Relaxed crystal structures

MgScTi2O6 (R3), relaxed in r2SCAN+rVV10:
{"group": "R3", "cell": {"a": 5.17, "c": 13.638}, "sites": [["Ti", "3a", 0, 0, 0.153], ["Ti", "3a", 0, 0, 0.3531], ["Mg", "3a", 0, 0, 0.6484], ["Sc", "3a", 0, 0, 0.8605], ["O", "9b", 0.2926, -0.0041, 0.2538], ["O", "9b", 0.6799, -0.0031, 0.7535]]}

Ti2OI2 (I4/mmm), relaxed in r2SCAN+rVV10:
{"group": "I4/mmm", "cell": {"a": 4.115, "c": 14.09}, "sites": [["Ti", "4c", 0, 0.5, 0], ["O", "2a", 0, 0, 0], ["I", "4e", 0, 0, 0.3551]]}

CrTiO3 (R-3), relaxed in r2SCAN+rVV10:
{"group": "R-3", "cell": {"a": 4.983, "c": 13.942}, "sites": [["Cr", "6c", 0, 0, 0.3437], ["Ti", "6c", 0, 0, 0.1494], ["O", "18f", 0.3074, -0.005, 0.2516]]}

CrTiO3 (P-1), relaxed in r2SCAN+rVV10:
{"group": "P-1", "cell": {"a": 5.47, "b": 5.381, "c": 5.545, "alpha": 54.32, "beta": 54.09, "gamma": 54.28}, "sites": [["Cr", "2i", 0.3428, 0.3419, 0.3463], ["Ti", "2i", 0.1583, 0.1544, 0.1356], ["O", "2i", 0.5642, 0.9318, 0.2593], ["O", "2i", 0.2572, 0.5587, 0.9469], ["O", "2i", 0.9391, 0.2534, 0.5543]]}

CrTiO3 (P-1), relaxed in r2SCAN+U+rVV10:
{"group": "P-1", "cell": {"a": 5.462, "b": 5.434, "c": 5.542, "alpha": 54.43, "beta": 54.85, "gamma": 55.12}, "sites": [["Cr", "2i", 0.3491, 0.3442, 0.3446], ["Ti", "2i", 0.1565, 0.1382, 0.1455], ["O", "2i", 0.5544, 0.9419, 0.2614], ["O", "2i", 0.2553, 0.5474, 0.9489], ["O", "2i", 0.9456, 0.2544, 0.5586]]}

CrTiO3 (R32), relaxed in r2SCAN+rVV10:
{"group": "R32", "cell": {"a": 4.995, "c": 13.799}, "sites": [["Ti", "6c", 0, 0, 0.0972], ["Cr", "6c", 0, 0, 0.4028], ["O", "9d", 0.3144, 0, 0], ["O", "9e", 0.6978, 0, 0.5]]}
